Relaxed structures from a DFT study of these cases:
- Co on Nb's site in NbSi2 (P6222)
- Co on Si's site in NbSi2 (P6222)

They can include metastable forms and reference structures, such as a clean host or a free molecule. Learned potentials proposed many of the starting structures, and made any amorphous part.

A periodic cell (CoNb80Si162, net moment 0.9 μB), relaxed in r2SCAN:
243
Lattice="14.3803 0 0 -7.1902 12.4537 0 0 0 19.755" pbc="T T T"
Si 10.696 0.64 1.097
Si 1.113 0.693 1.084
Si 5.93 0.659 1.099
Co -1.198 2.076 1.097
Nb 3.594 2.081 1.102
Nb 8.39 2.07 1.102
Si 1.288 3.511 1.097
Si 6.054 3.492 1.099
Si 10.871 3.458 1.084
Si -1.24 4.769 1.111
Si 3.543 4.813 1.097
Si 8.343 4.803 1.094
Nb -3.579 6.199 1.097
Nb 1.202 6.223 1.093
Nb 5.999 6.231 1.097
Si -1.141 7.63 1.101
Si 3.654 7.648 1.096
Si 8.447 7.645 1.097
Si -3.654 8.96 1.097
Si 1.139 8.957 1.096
Si 5.935 8.975 1.101
Nb -6.008 10.406 1.097
Nb -1.206 10.374 1.097
Nb 3.591 10.382 1.093
Si -3.55 11.802 1.094
Si 1.25 11.792 1.097
Si 6.034 11.836 1.111
Nb 2.368 0.03 3.274
Nb 11.981 0 3.296
Si 4.793 1.321 3.29
Si 9.593 1.316 3.291
Si -0.06 1.378 3.259
Si 2.391 2.835 3.291
Si 7.191 2.83 3.29
Si 12.043 2.773 3.259
Nb 9.616 4.122 3.274
Nb 0.002 4.151 3.296
Nb 4.799 4.154 3.292
Si -2.387 5.46 3.295
Si 2.397 5.475 3.291
Si 7.202 5.461 3.289
Si 0.003 6.977 3.291
Si 4.796 6.986 3.29
Si 9.589 6.981 3.289
Nb -2.399 8.302 3.29
Nb 2.397 8.302 3.289
Nb 7.192 8.303 3.29
Si -4.796 9.624 3.289
Si -0.003 9.619 3.29
Si 4.791 9.628 3.291
Si -2.409 11.144 3.289
Si 2.396 11.13 3.291
Si 7.18 11.145 3.295
Nb -0.006 12.451 3.292
Si 3.642 0.66 5.481
Si 8.445 0.656 5.487
Si 13.241 0.661 5.489
Nb 1.194 2.074 5.485
Nb 5.992 2.076 5.486
Nb 10.79 2.077 5.485
Si -1.258 3.49 5.489
Si 3.538 3.495 5.487
Si 8.341 3.491 5.481
Si 1.256 4.805 5.488
Si 6.054 4.81 5.486
Si 10.847 4.799 5.484
Nb -1.195 6.223 5.487
Nb 3.597 6.227 5.486
Nb 8.394 6.224 5.484
Si -3.652 7.644 5.483
Si 1.141 7.645 5.488
Si 5.937 7.645 5.484
Si -1.144 8.96 5.484
Si 3.652 8.96 5.488
Si 8.445 8.961 5.483
Nb -3.6 10.381 5.484
Nb 1.196 10.377 5.486
Nb 5.989 10.382 5.487
Si -6.054 11.806 5.484
Si -1.261 11.795 5.486
Si 3.538 11.8 5.488
Si 1.14 0.659 7.682
Si 5.933 0.658 7.681
Si 10.728 0.662 7.68
Nb -1.198 2.076 7.686
Nb 3.595 2.076 7.681
Nb 8.388 2.075 7.681
Si 1.256 3.49 7.68
Si 6.051 3.493 7.681
Si 10.844 3.492 7.682
Si -1.253 4.806 7.681
Si 3.537 4.81 7.682
Si 8.334 4.808 7.679
Nb -3.593 6.227 7.677
Nb 1.198 6.227 7.681
Nb 5.993 6.228 7.681
Si -1.142 7.643 7.682
Si 3.652 7.644 7.682
Si 8.446 7.643 7.68
Si -3.653 8.962 7.68
Si 1.141 8.961 7.682
Si 5.935 8.962 7.682
Nb -1.199 10.377 7.681
Nb 3.595 10.378 7.681
Nb 8.386 10.378 7.677
Si -3.54 11.797 7.679
Si 1.256 11.795 7.682
Si 6.047 11.798 7.681
Nb 2.397 0 9.877
Nb 7.19 0 9.877
Nb 11.983 0 9.876
Si 0.001 1.317 9.878
Si 4.793 1.318 9.877
Si 9.587 1.318 9.876
Si 2.397 2.834 9.876
Si 7.191 2.833 9.877
Si 11.983 2.835 9.878
Nb 0 4.151 9.876
Nb 4.794 4.151 9.877
Nb 9.587 4.151 9.877
Si -2.397 5.469 9.876
Si 2.397 5.468 9.877
Si 7.192 5.469 9.876
Si -0.001 6.985 9.877
Si 4.794 6.985 9.877
Si 9.588 6.984 9.876
Nb -2.397 8.303 9.877
Nb 2.397 8.302 9.878
Nb 7.191 8.302 9.877
Si -4.794 9.621 9.876
Si 0 9.62 9.877
Si 4.794 9.62 9.877
Si -2.398 11.136 9.876
Si 2.396 11.137 9.877
Si 7.19 11.136 9.876
Si 3.652 0.658 12.073
Si 8.446 0.658 12.073
Si 13.24 0.657 12.072
Nb 1.198 2.076 12.074
Nb 5.992 2.076 12.072
Nb 10.785 2.075 12.074
Si -1.256 3.494 12.072
Si 3.538 3.493 12.073
Si 8.332 3.493 12.073
Si 1.256 4.81 12.074
Si 6.049 4.81 12.073
Si 10.842 4.81 12.074
Nb -1.198 6.227 12.073
Nb 3.596 6.227 12.073
Nb 8.388 6.228 12.073
Si -3.652 7.643 12.074
Si 1.141 7.643 12.073
Si 5.935 7.645 12.074
Si -1.142 8.96 12.074
Si 3.652 8.962 12.073
Si 8.446 8.962 12.074
Nb -3.595 10.377 12.073
Nb 1.198 10.378 12.073
Nb 5.992 10.378 12.073
Si -6.049 11.795 12.074
Si -1.256 11.795 12.073
Si 3.538 11.795 12.074
Si 1.139 0.663 14.269
Si 5.934 0.659 14.268
Si 10.73 0.657 14.27
Nb -1.198 2.076 14.264
Nb 3.595 2.076 14.269
Nb 8.388 2.076 14.269
Si 1.253 3.494 14.27
Si 6.049 3.492 14.268
Si 10.844 3.489 14.269
Si -1.256 4.809 14.268
Si 3.537 4.81 14.268
Si 8.332 4.811 14.268
Nb 1.199 6.227 14.269
Nb 5.993 6.227 14.269
Nb 10.784 6.225 14.273
Si -1.14 7.641 14.271
Si 3.654 7.645 14.269
Si 8.445 7.644 14.27
Si -3.652 8.961 14.27
Si 1.14 8.96 14.269
Si 5.934 8.964 14.271
Nb -5.991 10.38 14.273
Nb -1.199 10.378 14.269
Nb 3.595 10.378 14.269
Si -3.539 11.794 14.268
Si 1.256 11.795 14.268
Si 6.049 11.796 14.268
Nb 2.395 0.005 16.463
Nb 11.987 0.003 16.465
Si -0.003 1.317 16.461
Si 4.795 1.317 16.462
Si 9.591 1.315 16.462
Si 2.392 2.836 16.462
Si 7.189 2.834 16.462
Si 11.986 2.835 16.461
Nb -0.003 4.148 16.465
Nb 9.589 4.146 16.463
Nb 4.795 4.153 16.464
Si -2.389 5.459 16.466
Si 2.399 5.468 16.463
Si 7.193 5.47 16.466
Si -0.004 6.975 16.469
Si 4.796 6.989 16.464
Si 9.586 6.985 16.467
Nb -2.396 8.297 16.466
Nb 2.397 8.302 16.464
Nb 7.19 8.308 16.466
Si -4.793 9.62 16.467
Si -0.003 9.616 16.464
Si 4.797 9.63 16.469
Si -2.399 11.134 16.466
Si 2.394 11.137 16.463
Si 7.183 11.146 16.466
Nb -0.002 12.452 16.464
Si 3.647 0.665 18.659
Si 8.44 0.661 18.659
Si 13.217 0.741 18.691
Nb 1.199 2.078 18.654
Nb 5.992 2.076 18.661
Nb 10.784 2.073 18.654
Si -1.233 3.411 18.691
Si 3.543 3.49 18.659
Si 8.337 3.486 18.659
Si 1.254 4.804 18.659
Si 6.052 4.812 18.66
Si 10.845 4.797 18.655
Nb -1.187 6.187 18.676
Nb 3.6 6.23 18.658
Nb 8.39 6.229 18.66
Si -3.65 7.64 18.661
Si 1.143 7.641 18.66
Si 5.934 7.658 18.661
Si -1.141 8.947 18.661
Si 3.65 8.964 18.66
Si 8.444 8.965 18.661
Nb -3.596 10.376 18.66
Nb 1.193 10.374 18.658
Nb 5.981 10.418 18.676
Si -6.052 11.808 18.655
Si -1.258 11.793 18.66
Si 3.539 11.801 18.659

A periodic cell (CoNb81Si161, net moment 1.7 μB), relaxed in r2SCAN:
243
Lattice="14.3803 0 0 -7.1902 12.4537 0 0 0 19.755" pbc="T T T"
Nb 3.607 2.075 1.044
Si 1.166 0.682 1.099
Si 5.915 0.666 1.114
Si 10.725 0.659 1.095
Nb 8.386 2.075 1.097
Nb 13.17 2.071 1.095
Si 6.044 3.488 1.093
Si 10.84 3.492 1.097
Si -1.251 4.805 1.09
Si 3.528 4.792 1.114
Si 8.33 4.81 1.097
Nb 1.201 6.23 1.1
Nb 5.991 6.226 1.099
Nb 10.782 6.226 1.095
Si -1.141 7.643 1.099
Si 3.649 7.639 1.101
Si 8.445 7.642 1.098
Si -3.65 8.961 1.095
Si 1.14 8.963 1.098
Si 5.934 8.962 1.098
Nb -1.197 10.379 1.099
Nb 3.596 10.381 1.099
Nb 8.386 10.376 1.099
Si -3.536 11.799 1.09
Si 1.251 11.796 1.098
Si 6.053 11.799 1.098
Si 1.285 3.465 1.157
Nb 7.188 0.008 3.294
Nb 11.986 0.008 3.291
Si 9.587 1.32 3.292
Si 0.102 1.393 3.268
Si 4.691 1.393 3.317
Co 2.397 2.797 3.292
Si 7.19 2.827 3.292
Si 11.984 2.827 3.293
Nb -0.036 4.164 3.287
Nb 4.829 4.164 3.298
Nb 9.587 4.151 3.292
Si 2.397 5.348 3.292
Si -2.4 5.467 3.291
Si 7.193 5.467 3.294
Si 0.006 6.982 3.295
Si 4.787 6.982 3.29
Si 9.587 6.984 3.292
Nb -2.397 8.307 3.294
Nb 2.397 8.299 3.292
Nb 7.19 8.307 3.291
Si -4.793 9.62 3.292
Si 0 9.623 3.295
Si 4.794 9.623 3.29
Si 2.397 11.142 3.292
Si -2.397 11.151 3.292
Si 7.191 11.151 3.293
Nb -4.793 12.42 3.292
Si 3.508 3.465 5.428
Si 3.627 0.682 5.486
Si 8.449 0.659 5.49
Si 13.258 0.666 5.471
Nb 1.187 2.075 5.541
Nb 6.004 2.071 5.49
Nb 10.787 2.075 5.488
Si -1.251 3.488 5.492
Si 8.333 3.492 5.488
Si 1.266 4.792 5.471
Si 6.045 4.805 5.495
Si 10.843 4.81 5.488
Nb -1.198 6.226 5.486
Nb 3.593 6.23 5.485
Nb 8.392 6.226 5.49
Si -3.652 7.642 5.487
Si 1.144 7.639 5.484
Si 5.934 7.643 5.486
Si -1.141 8.962 5.487
Si 3.653 8.963 5.487
Si 8.444 8.961 5.49
Nb -3.593 10.376 5.486
Nb 1.197 10.381 5.486
Nb 5.99 10.379 5.486
Si -6.05 11.799 5.495
Si -1.259 11.799 5.487
Si 3.543 11.796 5.487
Si 1.146 0.655 7.698
Si 5.932 0.657 7.683
Si 10.731 0.658 7.683
Nb -1.192 2.075 7.685
Nb 3.591 2.076 7.687
Nb 8.39 2.075 7.685
Si 1.262 3.503 7.694
Si 6.046 3.49 7.682
Si 10.845 3.493 7.683
Si -1.253 4.811 7.683
Si 3.54 4.792 7.661
Si 8.331 4.808 7.683
Nb -3.596 6.226 7.684
Nb 1.2 6.23 7.682
Nb 5.99 6.226 7.682
Si -1.14 7.643 7.683
Si 3.649 7.642 7.684
Si 8.445 7.643 7.683
Si -3.651 8.962 7.683
Si 1.141 8.961 7.68
Si 5.937 8.962 7.682
Nb -1.198 10.377 7.683
Nb 3.597 10.378 7.683
Nb 8.388 10.376 7.685
Si -3.538 11.799 7.678
Si 1.257 11.794 7.683
Si 6.047 11.799 7.68
Nb 7.19 0 9.877
Si 0 1.318 9.881
Si 4.793 1.318 9.878
Si 9.588 1.317 9.877
Si 2.398 2.836 9.881
Si 7.189 2.835 9.876
Si 11.985 2.833 9.879
Nb -0.001 4.153 9.883
Nb 4.795 4.154 9.879
Nb 9.588 4.15 9.878
Si -2.396 5.469 9.878
Si 2.403 5.469 9.872
Si 7.191 5.469 9.878
Si 0.001 6.985 9.877
Si 4.793 6.983 9.877
Si 9.587 6.985 9.878
Nb -2.396 8.302 9.878
Nb 2.396 8.303 9.878
Nb 7.191 8.302 9.878
Si -4.793 9.62 9.878
Si 0 9.619 9.877
Si 4.794 9.619 9.877
Si -2.397 11.136 9.877
Si 2.397 11.136 9.877
Si 7.189 11.136 9.878
Nb -4.792 12.452 9.883
Nb 4.793 12.452 9.88
Si 3.654 0.659 12.074
Si 8.446 0.659 12.072
Si 13.239 0.659 12.074
Nb 1.199 2.076 12.074
Nb 5.992 2.076 12.072
Nb 10.785 2.076 12.073
Si -1.256 3.493 12.074
Si 3.538 3.495 12.073
Si 8.331 3.493 12.072
Si 1.258 4.812 12.071
Si 6.05 4.811 12.073
Si 10.843 4.81 12.073
Nb -1.198 6.227 12.073
Nb 3.596 6.228 12.073
Nb 8.389 6.227 12.073
Si -3.652 7.644 12.073
Si 1.141 7.644 12.072
Si 5.934 7.644 12.072
Si -1.14 8.961 12.072
Si 3.653 8.961 12.073
Si 8.446 8.961 12.073
Nb -3.595 10.377 12.073
Nb 1.198 10.379 12.072
Nb 5.992 10.378 12.073
Si -6.05 11.794 12.074
Si -1.256 11.795 12.071
Si 3.537 11.795 12.073
Si 1.139 0.659 14.266
Si 5.934 0.659 14.266
Si 10.728 0.659 14.268
Nb -1.199 2.076 14.268
Nb 3.595 2.076 14.266
Nb 8.388 2.076 14.267
Si 1.255 3.495 14.267
Si 6.05 3.493 14.266
Si 10.842 3.493 14.268
Si -1.256 4.811 14.267
Si 3.535 4.812 14.269
Si 8.331 4.81 14.267
Nb -3.596 6.227 14.267
Nb 1.198 6.228 14.267
Nb 5.991 6.227 14.267
Si -1.141 7.644 14.268
Si 3.652 7.644 14.268
Si 8.446 7.644 14.267
Si -3.653 8.961 14.267
Si 1.141 8.961 14.267
Si 5.934 8.961 14.268
Nb -5.992 10.377 14.267
Nb -1.198 10.378 14.267
Nb 3.595 10.379 14.268
Si -3.537 11.794 14.266
Si 1.257 11.795 14.267
Si 6.049 11.795 14.269
Nb 11.983 0 16.463
Si 0 1.318 16.462
Si 4.793 1.318 16.459
Si 9.585 1.317 16.463
Si 2.395 2.836 16.459
Si 7.189 2.833 16.461
Si 11.985 2.835 16.464
Nb -0.001 4.154 16.461
Nb 4.795 4.153 16.457
Nb 9.586 4.15 16.462
Si -2.397 5.469 16.462
Si 2.391 5.469 16.468
Si 7.189 5.469 16.462
Si 0 6.983 16.463
Si 4.792 6.985 16.463
Si 9.587 6.985 16.462
Nb -2.397 8.302 16.462
Nb 2.397 8.303 16.462
Nb 7.189 8.302 16.462
Si -4.794 9.62 16.462
Si -0.001 9.619 16.463
Si 4.793 9.619 16.463
Si -2.395 11.136 16.462
Si 2.396 11.136 16.463
Si 7.191 11.136 16.463
Nb -4.795 12.452 16.457
Nb 0 12.452 16.46
Si 3.648 0.655 18.642
Si 3.531 3.503 18.646
Si 8.443 0.658 18.657
Si 13.242 0.657 18.657
Nb 1.202 2.076 18.653
Nb 5.986 2.075 18.655
Nb 10.783 2.075 18.655
Si -1.252 3.49 18.658
Si 8.328 3.493 18.657
Si 1.254 4.792 18.679
Si 6.046 4.811 18.657
Si 10.843 4.808 18.657
Nb -1.196 6.226 18.658
Nb 3.593 6.23 18.658
Nb 8.389 6.226 18.656
Si -3.652 7.643 18.657
Si 1.145 7.642 18.656
Si 5.934 7.643 18.657
Si -1.144 8.962 18.658
Si 3.652 8.961 18.66
Si 8.445 8.962 18.657
Nb -3.595 10.376 18.655
Nb 1.196 10.378 18.657
Nb 5.992 10.377 18.657
Si -6.049 11.799 18.662
Si -1.254 11.799 18.66
Si 3.536 11.794 18.657
